Relaxed surfaces of MgCo2O4 (Fd-3m)

Miller indices refer to the conventional cell with roughly a = 8.1 Å. A slab's termination, or an adsorbate's site, needn't be the most stable one. Unless it was free, the lattice is the bulk crystal's, which may come from another functional.

A (100) slab (16 Co, 8 Mg and 32 O atoms), relaxed in r2SCAN+U:
56
Lattice="8.0881 0 0 0 8.0881 0 0 0 22.4081" pbc="T T F"
O 2.009 0.059 8.054
O 3.786 1.834 8.088
O 6.174 4.235 8.089
O 7.951 6.011 8.054
Co 1.966 2.004 8.247
Co 7.994 4.065 8.248
Co 3.953 0.016 8.26
Mg 8.01 0.007 8.276
O 0.046 2.102 8.259
O 1.827 3.967 8.259
Mg 1.949 6.062 8.277
Co 6.007 6.053 8.26
O 4.047 6.184 8.283
O 5.913 7.973 8.283
Mg 4.98 3.034 9
O 1.819 2.122 10.074
O 0.053 3.947 10.074
O 5.881 6.207 10.083
O 4.079 7.95 10.083
Co 5.978 0.029 10.207
Co 7.996 2.048 10.189
Co 1.964 4.021 10.189
Co 3.982 6.039 10.207
O 7.871 0.16 10.253
O 6.086 1.947 10.274
O 3.875 4.121 10.274
O 2.089 5.909 10.253
Mg 2.958 0.982 11.183
Mg 7.001 5.086 11.183
O 6.133 0.159 12.11
O 7.919 1.946 12.089
O 2.042 4.121 12.089
O 3.827 5.908 12.111
Co 8.026 0.029 12.156
Co 6.008 2.047 12.175
Co 3.952 4.02 12.175
Co 1.934 6.038 12.157
O 4.098 2.122 12.29
O 5.862 3.945 12.29
O 0.036 6.207 12.281
O 1.836 7.948 12.281
Mg 0.936 3.033 13.365
Co 1.963 0.014 14.105
Mg 5.993 0.006 14.088
Co 3.951 2.002 14.117
O 5.873 2.1 14.103
O 4.087 3.965 14.103
Co 6.009 4.064 14.117
Mg 3.966 6.06 14.089
Co 7.997 6.052 14.105
O 1.869 6.181 14.08
O 0.002 7.974 14.08
O 3.908 0.055 14.312
O 2.13 1.833 14.275
O 7.83 4.234 14.276
O 6.051 6.011 14.312

A (100) slab (16 Co, 8 Mg and 32 O atoms, net moment 16 μB), relaxed in r2SCAN+U:
56
Lattice="8.0881 0 0 0 8.0881 0 0 0 22.4081" pbc="T T F"
O 1.928 0.19 7.923
Mg 7.803 0.301 7.87
O 7.91 6.196 7.906
O 3.829 1.871 7.977
O 6.234 4.281 8.003
Co 1.996 2.084 8.141
Co 3.914 0.039 8.168
O 0.087 2.205 8.181
Co 8.07 4.192 8.163
Co 6.024 6.111 8.15
O 5.891 8.016 8.161
O 1.861 4.007 8.273
O 4.096 6.24 8.326
Mg 5.018 3.078 9.002
Mg 1.241 6.852 9.111
Co 6.042 0.039 10.114
O 7.993 0.116 10.05
Co 8.077 2.066 10.146
O 1.863 2.166 10.141
O 0.117 3.948 10.15
O 6.163 1.959 10.199
Co 2.023 4.032 10.224
O 5.933 6.245 10.16
O 4.154 7.988 10.173
O 3.95 4.151 10.319
Co 4.068 6.079 10.256
O 2.194 5.91 10.398
Mg 2.98 1.027 11.183
Mg 7.024 5.041 11.178
O 6.231 0.151 11.962
O 7.989 1.908 12.045
Co 6.062 2.03 12.137
Co 0.018 8.072 12.107
O 4.158 2.112 12.217
O 5.912 3.898 12.224
Co 4.034 3.998 12.221
O 2.12 4.106 12.158
Co 1.998 6.024 12.246
O 0.117 6.164 12.196
O 1.887 7.909 12.196
O 3.95 5.948 12.312
Mg 5.284 7.329 13.276
Mg 0.956 2.997 13.351
O 0.006 7.917 14.039
O 5.879 2.062 14.068
Co 3.989 1.887 14.207
O 4.112 3.866 14.208
Co 6.015 3.987 14.23
Co 7.928 6.022 14.196
O 1.82 6.136 14.194
Co 1.933 8.051 14.201
O 2.149 1.789 14.375
O 7.85 4.186 14.377
Mg 3.74 5.777 14.488
O 5.947 5.884 14.458
O 3.831 7.96 14.455

A (100) slab with H2O added as an adsorbate (16 Co, 2 H, 8 Mg and 33 O atoms, net moment 32 μB), relaxed in r2SCAN+U with the first 15 atoms held:
59
Lattice="8.0881 0 0 0 8.0881 0 0 0 22.4081" pbc="T T F"
O 3.823 1.877 6.688
O 6.137 4.19 6.687
O 8.014 6.07 6.68
O 1.944 8.086 6.679
Co 3.939 0.03 6.945
Co 6.025 6.035 6.947
O 0.058 2.016 7
Co 1.981 1.987 6.959
O 1.814 4.051 7.002
Co 7.982 4.077 6.957
Mg 1.926 6.086 7.01
O 3.96 6.196 6.997
O 6 7.96 6.995
Mg 8.032 8.073 7.001
Mg 4.98 3.034 7.763
O 1.838 2.153 8.904
O 0.031 3.917 8.905
O 5.856 6.174 8.887
O 4.111 7.97 8.883
Co 5.997 0 8.964
O 7.889 0.126 9.017
O 6.092 1.922 9.014
Co 8.009 2.021 8.961
Co 1.947 4.045 8.972
O 3.862 4.138 9.026
O 2.068 5.936 9.04
Co 3.967 6.059 8.972
Mg 2.957 0.968 9.939
Mg 7.044 5.128 9.979
O 6.113 0.125 10.873
O 7.9 1.928 10.857
Co 5.991 2.023 10.908
Co 3.975 4.049 10.926
O 2.057 4.144 10.882
O 3.858 5.938 10.883
Co 8.013 8.083 10.934
O 4.072 2.157 10.987
O 5.879 3.924 10.967
Co 1.943 6.062 10.954
O 1.813 7.977 11.022
O 0.059 6.192 11.11
Mg 0.912 3.049 12.095
O 8.02 8.008 12.843
Mg 6.003 0.043 12.885
Co 1.968 0.094 12.944
Co 3.898 2.001 12.922
O 5.852 2.014 12.881
Co 6.047 3.956 12.93
O 4.14 4.072 12.899
Mg 3.954 6.096 12.897
O 1.995 6.228 12.93
O 7.81 4.193 13.121
O 3.966 0.04 13.19
O 2.071 1.937 13.234
Co 0.072 6.095 13.254
O 5.901 6.161 13.482
H 6.141 6.115 14.427
O 7.939 6.202 15.116
H 0.49 5.707 15.635

A (100) slab with H2O added as an adsorbate (16 Co, 2 H, 8 Mg and 33 O atoms, net moment 28 μB), relaxed in r2SCAN+U with the first 15 atoms held:
59
Lattice="8.0881 0 0 0 8.0881 0 0 0 22.4081" pbc="T T F"
O 3.823 1.877 6.688
O 6.137 4.19 6.687
O 8.014 6.07 6.68
O 1.944 8.086 6.679
Co 3.939 0.03 6.945
Co 6.025 6.035 6.947
O 0.058 2.016 7
Co 1.981 1.987 6.959
O 1.814 4.051 7.002
Co 7.982 4.077 6.957
Mg 1.926 6.086 7.01
O 3.96 6.196 6.997
O 6 7.96 6.995
Mg 8.032 8.073 7.001
Mg 4.98 3.034 7.763
O 1.841 2.15 8.904
O 0.032 3.919 8.906
O 5.853 6.178 8.887
O 4.11 7.972 8.883
Co 5.997 0.005 8.964
O 7.89 0.128 9.021
O 6.096 1.926 9.016
Co 8.012 2.023 8.964
Co 1.948 4.042 8.971
O 3.862 4.137 9.024
O 2.063 5.932 9.037
Co 3.962 6.059 8.971
Mg 2.958 0.967 9.949
Mg 7.024 5.116 9.969
Co 8.013 0.007 10.937
O 6.116 0.136 10.865
O 7.913 1.927 10.865
Co 5.997 2.025 10.917
Co 3.972 4.044 10.929
O 2.056 4.134 10.878
O 3.836 5.933 10.877
O 4.078 2.153 10.993
O 5.883 3.916 10.965
Co 1.937 6.052 10.95
O 1.811 7.965 11.02
O 0.037 6.183 11.121
Mg 0.946 3.033 12.12
Co 3.95 1.995 12.938
O 5.867 2.015 12.89
O 4.141 4.066 12.903
Co 6.078 4.066 12.905
Mg 4.006 6.085 12.885
O 1.91 6.196 12.904
O 8.034 7.991 12.862
Mg 5.998 8.078 12.87
Co 1.975 0.051 12.952
Co 8.038 6.102 13.008
O 2.113 1.897 13.228
O 7.877 4.205 13.153
O 6.07 6.095 13.247
O 3.978 8.073 13.22
H 6.996 6.066 14.917
O 7.973 6.097 15.023
H 0.14 5.172 15.159

A (100) slab with H2O added as an adsorbate (16 Co, 2 H, 8 Mg and 33 O atoms, net moment 30 μB), relaxed in r2SCAN+U with the first 15 atoms held:
59
Lattice="8.0881 0 0 0 8.0881 0 0 0 22.4081" pbc="T T F"
O 3.823 1.877 6.688
O 6.137 4.19 6.687
O 8.014 6.07 6.68
O 1.944 8.086 6.679
Co 3.939 0.03 6.945
Co 6.025 6.035 6.947
O 0.058 2.016 7
Co 1.981 1.987 6.959
O 1.814 4.051 7.002
Co 7.982 4.077 6.957
Mg 1.926 6.086 7.01
O 3.96 6.196 6.997
O 6 7.96 6.995
Mg 8.032 8.073 7.001
Mg 4.98 3.034 7.763
O 1.84 2.153 8.904
O 0.032 3.916 8.904
O 5.853 6.179 8.885
O 4.11 7.972 8.883
Co 5.996 0.005 8.965
O 7.889 0.133 9.021
O 6.094 1.928 9.021
Co 8.011 2.024 8.967
Co 1.948 4.044 8.971
O 3.864 4.136 9.027
O 2.071 5.933 9.035
Co 3.965 6.059 8.972
Mg 2.957 0.97 9.944
Mg 7.021 5.111 9.963
O 6.114 0.131 10.868
O 7.907 1.931 10.874
Co 5.994 2.023 10.923
Co 3.969 4.044 10.93
O 2.054 4.137 10.878
O 3.846 5.932 10.883
Co 1.938 6.059 10.946
Co 8.011 8.085 10.93
O 4.075 2.152 10.995
O 5.883 3.916 10.982
O 0.063 6.186 11.047
O 1.808 7.974 11.016
Mg 0.93 3.052 12.118
Co 1.984 0.05 12.941
Co 3.933 1.994 12.936
O 5.856 2.012 12.896
O 4.117 4.056 12.904
Co 6.039 4.064 12.928
Mg 3.984 6.079 12.902
O 1.929 6.205 12.908
O 8.002 7.949 12.871
Mg 5.974 8.061 12.877
Co 8.008 6.081 13.073
O 2.089 1.893 13.215
O 7.849 4.212 13.177
O 3.964 8.086 13.212
O 6.003 6.081 13.337
H 6.9 6.076 15.097
O 7.857 6.148 15.289
H 0.042 5.252 15.519

A (100) slab with H2O added as an adsorbate (16 Co, 2 H, 8 Mg and 33 O atoms, net moment 32 μB), relaxed in r2SCAN+U with the first 15 atoms held:
59
Lattice="8.0881 0 0 0 8.0881 0 0 0 22.4081" pbc="T T F"
O 3.823 1.877 6.688
O 6.137 4.19 6.687
O 8.014 6.07 6.68
O 1.944 8.086 6.679
Co 3.939 0.03 6.945
Co 6.025 6.035 6.947
O 0.058 2.016 7
Co 1.981 1.987 6.959
O 1.814 4.051 7.002
Co 7.982 4.077 6.957
Mg 1.926 6.086 7.01
O 3.96 6.196 6.997
O 6 7.96 6.995
Mg 8.032 8.073 7.001
Mg 4.98 3.034 7.763
O 1.84 2.151 8.904
O 0.031 3.917 8.905
O 5.853 6.18 8.885
O 4.11 7.972 8.883
Co 5.996 0.006 8.966
O 7.889 0.131 9.026
O 6.095 1.929 9.021
Co 8.011 2.023 8.966
Co 1.948 4.042 8.971
O 3.864 4.137 9.024
O 2.069 5.932 9.034
Co 3.965 6.059 8.969
Mg 2.958 0.969 9.947
Mg 7.021 5.113 9.962
Co 8.009 0.004 10.935
O 6.114 0.134 10.871
O 7.908 1.928 10.87
Co 5.993 2.027 10.926
Co 3.969 4.046 10.928
O 2.052 4.138 10.88
O 3.848 5.935 10.876
Co 1.949 6.058 10.944
O 4.075 2.155 10.993
O 5.886 3.921 10.988
O 1.807 7.974 11.021
O 0.062 6.181 11.069
Mg 0.927 3.033 12.125
Co 1.99 0.057 12.95
Co 3.938 2.001 12.937
O 5.855 2.018 12.894
O 4.107 4.056 12.897
Co 6.025 4.089 12.93
Mg 3.992 6.089 12.903
O 1.976 6.207 12.911
O 8.009 7.985 12.881
Mg 5.975 8.07 12.883
Co 8.052 6.062 13.063
O 3.971 0.008 13.221
O 2.093 1.898 13.228
O 7.855 4.178 13.209
O 5.968 6.076 13.334
H 6.918 6.077 15.083
O 7.88 6.12 15.268
H 0.05 5.207 15.442

A (100) slab with H2O added as an adsorbate (16 Co, 2 H, 8 Mg and 33 O atoms, net moment 32 μB), relaxed in r2SCAN+U with the first 15 atoms held:
59
Lattice="8.0881 0 0 0 8.0881 0 0 0 22.4081" pbc="T T F"
O 3.823 1.877 6.688
O 6.137 4.19 6.687
O 8.014 6.07 6.68
O 1.944 8.086 6.679
Co 3.939 0.03 6.945
Co 6.025 6.035 6.947
O 0.058 2.016 7
Co 1.981 1.987 6.959
O 1.814 4.051 7.002
Co 7.982 4.077 6.957
Mg 1.926 6.086 7.01
O 3.96 6.196 6.997
O 6 7.96 6.995
Mg 8.032 8.073 7.001
Mg 4.98 3.034 7.763
O 1.839 2.151 8.905
O 0.03 3.917 8.905
O 5.853 6.18 8.886
O 4.109 7.972 8.883
Co 5.993 0.009 8.97
O 7.885 0.139 9.028
O 6.091 1.936 9.032
Co 8.008 2.027 8.971
Co 1.95 4.042 8.969
O 3.87 4.135 9.026
O 2.074 5.931 9.027
Co 3.968 6.057 8.968
Mg 2.958 0.97 9.948
Mg 6.984 5.077 9.965
Co 8.005 0.007 10.93
O 6.112 0.131 10.877
O 7.907 1.929 10.881
Co 5.99 2.025 10.944
Co 3.97 4.04 10.937
O 2.052 4.137 10.872
O 3.846 5.932 10.872
Co 1.949 6.057 10.928
O 4.072 2.148 11.005
O 5.882 3.917 11.048
O 0.061 6.18 11.007
O 1.802 7.973 11.014
Mg 0.939 3.038 12.127
Co 1.969 0.027 12.95
Co 3.911 1.979 12.944
O 5.847 1.997 12.911
O 4.078 4.045 12.88
Co 7.97 6.034 12.941
Mg 3.989 6.079 12.885
O 1.953 6.196 12.898
O 7.997 7.954 12.903
Mg 5.964 8.067 12.904
Co 6.001 4.007 13.052
O 2.073 1.874 13.235
O 7.883 4.201 13.207
O 3.96 8.083 13.225
O 5.981 6.088 13.33
H 5.96 5.121 15.112
O 5.942 4.156 15.261
H 6.861 3.923 15.444

A (100) slab with H2O added as an adsorbate (16 Co, 2 H, 8 Mg and 33 O atoms, net moment 28 μB), relaxed in r2SCAN+U with the first 15 atoms held:
59
Lattice="8.0881 0 0 0 8.0881 0 0 0 22.4081" pbc="T T F"
O 3.823 1.877 6.688
O 6.137 4.19 6.687
O 8.014 6.07 6.68
O 1.944 8.086 6.679
Co 3.939 0.03 6.945
Co 6.025 6.035 6.947
O 0.058 2.016 7
Co 1.981 1.987 6.959
O 1.814 4.051 7.002
Co 7.982 4.077 6.957
Mg 1.926 6.086 7.01
O 3.96 6.196 6.997
O 6 7.96 6.995
Mg 8.032 8.073 7.001
Mg 4.98 3.034 7.763
O 1.842 2.151 8.904
O 0.033 3.92 8.906
O 5.853 6.179 8.887
O 4.11 7.972 8.883
Co 5.997 0.006 8.964
O 7.89 0.128 9.021
O 6.097 1.927 9.016
Co 8.013 2.023 8.964
Co 1.949 4.042 8.971
O 3.863 4.137 9.025
O 2.063 5.932 9.037
Co 3.963 6.059 8.971
Mg 2.959 0.968 9.949
Mg 7.024 5.116 9.968
Co 8.014 0.008 10.937
O 6.118 0.137 10.865
O 7.914 1.928 10.865
Co 5.998 2.026 10.918
Co 3.973 4.044 10.929
O 2.056 4.135 10.878
O 3.836 5.934 10.877
Co 1.938 6.052 10.949
O 4.079 2.153 10.994
O 5.885 3.917 10.967
O 1.812 7.966 11.02
O 0.038 6.185 11.118
Mg 0.948 3.033 12.12
Co 3.952 1.997 12.94
O 5.869 2.016 12.892
O 4.143 4.067 12.904
Co 6.08 4.067 12.906
Mg 4.009 6.086 12.882
O 1.912 6.196 12.905
O 8.034 7.991 12.863
Mg 5.999 8.077 12.868
Co 1.978 0.05 12.951
Co 8.036 6.102 13.005
O 2.115 1.897 13.23
O 7.882 4.203 13.159
O 6.075 6.094 13.24
O 3.981 8.072 13.224
H 7.044 6.066 15.008
O 8.022 6.078 15.02
H 0.18 5.144 15.115

A (100) slab with H2O added as an adsorbate (16 Co, 2 H, 8 Mg and 33 O atoms, net moment 28 μB), relaxed in r2SCAN+U with the first 15 atoms held:
59
Lattice="8.0881 0 0 0 8.0881 0 0 0 22.4081" pbc="T T F"
O 3.823 1.877 6.688
O 6.137 4.19 6.687
O 8.014 6.07 6.68
O 1.944 8.086 6.679
Co 3.939 0.03 6.945
Co 6.025 6.035 6.947
O 0.058 2.016 7
Co 1.981 1.987 6.959
O 1.814 4.051 7.002
Co 7.982 4.077 6.957
Mg 1.926 6.086 7.01
O 3.96 6.196 6.997
O 6 7.96 6.995
Mg 8.032 8.073 7.001
Mg 4.98 3.034 7.763
O 1.84 2.15 8.905
O 0.027 3.917 8.907
O 5.855 6.181 8.888
O 4.109 7.973 8.884
Co 5.993 0.013 8.971
O 7.885 0.141 9.029
O 6.093 1.944 9.037
Co 8.009 2.027 8.972
Co 1.951 4.04 8.967
O 3.874 4.135 9.022
O 2.076 5.929 9.024
Co 3.969 6.056 8.966
Mg 2.96 0.97 9.951
Mg 6.979 5.073 9.975
Co 8.006 0.004 10.931
O 6.113 0.144 10.878
O 7.91 1.927 10.88
Co 3.966 4.038 10.94
O 2.052 4.132 10.868
O 3.843 5.93 10.869
Co 1.949 6.055 10.921
Co 5.997 2.038 10.953
O 4.08 2.146 11.006
O 0.064 6.183 10.989
O 1.804 7.972 11.016
O 5.879 3.942 11.108
Mg 0.936 3.022 12.124
Co 3.915 1.99 12.943
O 5.856 2.059 12.907
O 4.069 4.021 12.863
Co 7.994 5.983 12.921
Mg 3.981 6.057 12.873
O 1.955 6.185 12.899
O 7.987 7.92 12.91
Mg 5.968 8.053 12.886
Co 1.97 0.015 12.954
Co 5.958 4.023 13.002
O 2.072 1.855 13.236
O 7.858 4.179 13.161
O 5.964 5.987 13.246
O 3.981 8.075 13.226
O 5.979 4.048 15.017
H 5.991 5.027 14.983
H 6.912 3.803 15.12

A (100) slab with NH3 added as an adsorbate (16 Co, 3 H, 8 Mg, 1 N and 32 O atoms, net moment 32 μB), relaxed in r2SCAN+U with the first 15 atoms held:
60
Lattice="8.0881 0 0 0 8.0881 0 0 0 22.4081" pbc="T T F"
O 3.823 1.877 6.688
O 6.137 4.19 6.687
O 8.014 6.07 6.68
O 1.944 8.086 6.679
Co 3.939 0.03 6.945
Co 6.025 6.035 6.947
O 0.058 2.016 7
Co 1.981 1.987 6.959
O 1.814 4.051 7.002
Co 7.982 4.077 6.957
Mg 1.926 6.086 7.01
O 3.96 6.196 6.997
O 6 7.96 6.995
Mg 8.032 8.073 7.001
Mg 4.98 3.034 7.763
O 1.841 2.15 8.907
O 0.028 3.918 8.907
O 5.855 6.177 8.889
O 4.113 7.97 8.881
Co 5.997 0.004 8.973
O 7.888 0.12 9.025
O 6.092 1.928 9.033
Co 8.01 2.018 8.961
Co 1.947 4.046 8.962
O 3.861 4.14 9.005
O 2.059 5.936 9.037
Co 3.963 6.058 8.966
Mg 2.967 0.96 9.942
Mg 7.052 5.145 9.982
O 7.91 1.925 10.85
O 6.115 0.145 10.889
Co 6.005 2.04 10.934
Co 3.967 4.045 10.914
O 2.059 4.137 10.858
O 3.845 5.935 10.865
Co 8.014 0.001 10.956
O 4.084 2.149 10.998
O 5.884 3.946 10.991
Co 1.944 6.06 10.963
O 1.815 7.98 11.032
O 0.055 6.172 11.173
Mg 1.029 2.939 12.025
O 4.032 4.042 12.833
Co 3.939 1.987 12.943
O 5.877 2.088 12.945
Co 5.994 4.081 12.929
Mg 4.007 6.089 12.878
O 2.022 6.226 12.948
Mg 6.022 8.08 12.892
O 8.03 8.085 12.869
Co 1.965 0.041 12.967
O 4.041 0.003 13.24
O 8.005 4.011 13.224
O 2.117 1.883 13.275
O 6.01 5.931 13.273
Co 0.016 6.092 13.262
H 0.124 3.798 14.141
N 0.158 6.188 15.162
H 1.029 6.356 15.654
H 7.479 6.524 15.735

A (100) slab with NH3 added as an adsorbate (16 Co, 3 H, 8 Mg, 1 N and 32 O atoms, net moment 30 μB), relaxed in r2SCAN+U with the first 15 atoms held:
60
Lattice="8.0881 0 0 0 8.0881 0 0 0 22.4081" pbc="T T F"
O 3.823 1.877 6.688
O 6.137 4.19 6.687
O 8.014 6.07 6.68
O 1.944 8.086 6.679
Co 3.939 0.03 6.945
Co 6.025 6.035 6.947
O 0.058 2.016 7
Co 1.981 1.987 6.959
O 1.814 4.051 7.002
Co 7.982 4.077 6.957
Mg 1.926 6.086 7.01
O 3.96 6.196 6.997
O 6 7.96 6.995
Mg 8.032 8.073 7.001
Mg 4.98 3.034 7.763
O 1.84 2.153 8.903
O 0.031 3.917 8.905
O 5.853 6.179 8.886
O 4.111 7.972 8.883
Co 5.997 0.005 8.966
O 7.89 0.13 9.027
O 6.095 1.927 9.022
Co 8.011 2.024 8.968
Co 1.947 4.044 8.97
O 3.862 4.137 9.023
O 2.066 5.933 9.034
Co 3.964 6.059 8.969
Mg 2.96 0.973 9.941
Mg 7.027 5.118 9.967
O 6.117 0.134 10.869
O 7.911 1.931 10.877
Co 5.996 2.026 10.926
Co 3.97 4.044 10.926
O 2.055 4.137 10.878
O 3.845 5.933 10.871
Co 1.944 6.057 10.949
Co 8.015 8.087 10.937
O 4.076 2.152 10.994
O 5.885 3.917 10.978
O 1.809 7.974 11.008
O 0.064 6.179 11.079
Mg 0.933 3.052 12.124
Co 2.004 0.057 12.925
Co 3.948 2.014 12.938
O 5.862 2.019 12.901
O 4.114 4.056 12.898
Co 6.047 4.112 12.916
Mg 3.994 6.089 12.883
O 1.97 6.215 12.911
O 8.015 7.959 12.896
Mg 5.97 8.062 12.867
Co 8.018 6.088 13.092
O 3.971 0.013 13.23
O 2.097 1.899 13.231
O 7.858 4.213 13.19
O 5.971 6.083 13.277
N 8.07 6.119 15.231
H 0.431 5.256 15.514
H 7.09 6.077 15.487
H 0.418 6.903 15.7

A (100) slab with NH3 added as an adsorbate (16 Co, 3 H, 8 Mg, 1 N and 32 O atoms, net moment 32 μB), relaxed in r2SCAN+U with the first 15 atoms held:
60
Lattice="8.0881 0 0 0 8.0881 0 0 0 22.4081" pbc="T T F"
O 3.823 1.877 6.688
O 6.137 4.19 6.687
O 8.014 6.07 6.68
O 1.944 8.086 6.679
Co 3.939 0.03 6.945
Co 6.025 6.035 6.947
O 0.058 2.016 7
Co 1.981 1.987 6.959
O 1.814 4.051 7.002
Co 7.982 4.077 6.957
Mg 1.926 6.086 7.01
O 3.96 6.196 6.997
O 6 7.96 6.995
Mg 8.032 8.073 7.001
Mg 4.98 3.034 7.763
O 1.839 2.152 8.904
O 0.03 3.919 8.906
O 5.853 6.179 8.886
O 4.111 7.971 8.882
Co 5.997 0.006 8.967
O 7.89 0.13 9.025
O 6.094 1.928 9.022
Co 8.01 2.024 8.967
Co 1.946 4.043 8.972
O 3.862 4.135 9.024
O 2.066 5.932 9.035
Co 3.964 6.058 8.968
Mg 2.96 0.972 9.94
Mg 7.027 5.121 9.97
Co 8.013 0.004 10.935
O 6.117 0.136 10.87
O 7.91 1.929 10.87
Co 5.996 2.026 10.927
Co 3.969 4.044 10.927
O 2.052 4.135 10.883
O 3.847 5.933 10.87
Co 1.948 6.057 10.948
O 4.075 2.152 10.995
O 5.887 3.919 10.984
O 1.811 7.975 11.014
O 0.062 6.187 11.088
Mg 0.937 3.023 12.129
Co 2.007 0.062 12.93
Co 3.954 2.008 12.94
O 5.863 2.015 12.901
O 4.11 4.057 12.895
Co 6.041 4.11 12.92
Mg 4.001 6.09 12.882
O 1.989 6.213 12.924
O 8.025 7.995 12.881
Mg 5.988 8.06 12.87
Co 8.06 6.055 13.105
O 3.982 0.005 13.239
O 7.869 4.164 13.219
O 2.106 1.898 13.251
O 5.971 6.067 13.278
N 0.083 6.168 15.28
H 0.622 5.367 15.588
H 7.219 6.065 15.609
H 0.478 7.01 15.681

A (100) slab with NH3 added as an adsorbate (16 Co, 3 H, 8 Mg, 1 N and 32 O atoms, net moment 28 μB), relaxed in r2SCAN+U with the first 15 atoms held:
60
Lattice="8.0881 0 0 0 8.0881 0 0 0 22.4081" pbc="T T F"
O 3.823 1.877 6.688
O 6.137 4.19 6.687
O 8.014 6.07 6.68
O 1.944 8.086 6.679
Co 3.939 0.03 6.945
Co 6.025 6.035 6.947
O 0.058 2.016 7
Co 1.981 1.987 6.959
O 1.814 4.051 7.002
Co 7.982 4.077 6.957
Mg 1.926 6.086 7.01
O 3.96 6.196 6.997
O 6 7.96 6.995
Mg 8.032 8.073 7.001
Mg 4.98 3.034 7.763
O 1.841 2.151 8.904
O 0.031 3.92 8.907
O 5.853 6.178 8.887
O 4.111 7.972 8.882
Co 5.998 0.005 8.964
O 7.89 0.127 9.024
O 6.097 1.926 9.017
Co 8.013 2.023 8.965
Co 1.947 4.042 8.971
O 3.861 4.136 9.023
O 2.061 5.931 9.036
Co 3.962 6.059 8.969
Mg 2.962 0.971 9.943
Mg 7.028 5.122 9.974
Co 8.015 0.008 10.941
O 6.119 0.139 10.864
O 7.917 1.929 10.866
Co 5.999 2.027 10.919
Co 3.974 4.044 10.927
O 2.057 4.134 10.879
O 3.835 5.934 10.871
O 4.079 2.152 10.995
O 5.884 3.916 10.962
Co 1.936 6.05 10.952
O 1.813 7.966 11.01
O 0.038 6.185 11.13
Mg 0.952 3.03 12.124
Co 2.006 0.062 12.924
Co 3.968 2.018 12.943
O 5.874 2.016 12.899
O 4.146 4.07 12.902
Co 6.098 4.095 12.897
Mg 4.024 6.088 12.866
O 1.924 6.202 12.914
O 8.048 8.003 12.876
Mg 6.006 8.073 12.857
Co 8.047 6.108 13.034
O 2.127 1.903 13.248
O 7.89 4.2 13.158
O 6.075 6.094 13.195
O 3.984 8.073 13.232
N 0.049 6.112 14.997
H 0.601 5.304 15.263
H 7.182 5.991 15.318
H 0.441 6.953 15.403

A (100) slab with NH3 added as an adsorbate (16 Co, 3 H, 8 Mg, 1 N and 32 O atoms, net moment 28 μB), relaxed in r2SCAN+U with the first 15 atoms held:
60
Lattice="8.0881 0 0 0 8.0881 0 0 0 22.4081" pbc="T T F"
O 3.823 1.877 6.688
O 6.137 4.19 6.687
O 8.014 6.07 6.68
O 1.944 8.086 6.679
Co 3.939 0.03 6.945
Co 6.025 6.035 6.947
O 0.058 2.016 7
Co 1.981 1.987 6.959
O 1.814 4.051 7.002
Co 7.982 4.077 6.957
Mg 1.926 6.086 7.01
O 3.96 6.196 6.997
O 6 7.96 6.995
Mg 8.032 8.073 7.001
Mg 4.98 3.034 7.763
O 1.838 2.15 8.904
O 0.026 3.918 8.908
O 5.855 6.179 8.889
O 4.11 7.971 8.883
Co 5.994 0.013 8.97
O 7.886 0.141 9.028
O 6.093 1.946 9.038
Co 8.009 2.028 8.972
Co 1.95 4.039 8.968
O 3.875 4.134 9.025
O 2.076 5.928 9.025
Co 3.969 6.054 8.967
Mg 2.955 0.965 9.944
Mg 6.972 5.067 9.982
Co 8.006 0.002 10.929
O 6.112 0.144 10.873
O 7.91 1.925 10.881
Co 3.966 4.035 10.945
O 2.05 4.128 10.869
O 3.84 5.927 10.868
Co 1.947 6.052 10.922
Co 5.998 2.039 10.955
O 4.078 2.144 10.997
O 0.064 6.182 10.984
O 1.804 7.97 11.017
O 5.878 3.939 11.119
Mg 0.936 3.018 12.128
Co 3.903 1.959 12.917
O 5.849 2.047 12.914
O 4.057 4.007 12.877
Mg 3.985 6.05 12.861
Co 7.964 5.963 12.911
O 1.954 6.18 12.907
O 7.985 7.918 12.909
Mg 5.967 8.037 12.869
Co 5.95 4.014 13.034
Co 1.948 8.087 12.957
O 7.858 4.17 13.165
O 5.965 5.985 13.199
O 3.983 8.07 13.236
O 2.066 1.843 13.251
N 5.939 3.922 14.997
H 6.743 3.37 15.272
H 6.059 4.879 15.313
H 5.093 3.535 15.398

A (100) slab (16 Co, 8 Mg and 32 O atoms, net moment 32 μB), relaxed in r2SCAN+U with the first 15 atoms held:
56
Lattice="8.0881 0 0 0 8.0881 0 0 0 22.4081" pbc="T T F"
O 3.823 1.877 6.688
O 6.137 4.19 6.687
O 8.014 6.07 6.68
O 1.944 8.086 6.679
Co 3.939 0.03 6.945
Co 6.025 6.035 6.947
O 0.058 2.016 7
Co 1.981 1.987 6.959
O 1.814 4.051 7.002
Co 7.982 4.077 6.957
Mg 1.926 6.086 7.01
O 3.96 6.196 6.997
O 6 7.96 6.995
Mg 8.032 8.073 7.001
Mg 4.98 3.034 7.763
O 1.84 2.151 8.904
O 0.032 3.916 8.904
O 5.851 6.182 8.884
O 4.109 7.973 8.884
Co 5.995 0.009 8.968
O 7.889 0.136 9.028
O 6.094 1.932 9.025
Co 8.011 2.026 8.97
Co 1.949 4.041 8.97
O 3.866 4.135 9.026
O 2.072 5.931 9.03
Co 3.966 6.058 8.969
Mg 2.958 0.97 9.952
Mg 7.002 5.096 9.951
Co 8.009 0.009 10.933
O 6.116 0.136 10.874
O 7.91 1.932 10.879
Co 5.993 2.025 10.933
Co 3.967 4.042 10.934
O 2.051 4.135 10.879
O 3.844 5.931 10.875
Co 1.951 6.058 10.934
O 4.076 2.151 11
O 5.885 3.915 11.001
O 0.066 6.182 11.019
O 1.807 7.973 11.02
Mg 0.936 3.034 12.145
Co 3.936 1.989 12.946
O 5.857 2.015 12.9
O 4.103 4.051 12.899
Co 6.026 4.079 12.945
Mg 3.989 6.083 12.902
O 1.956 6.196 12.904
O 8.004 7.959 12.904
Mg 5.971 8.071 12.9
Co 1.98 0.031 12.957
Co 7.982 6.036 12.957
O 2.094 1.876 13.225
O 7.867 4.191 13.225
O 5.988 6.07 13.231
O 3.972 8.084 13.23
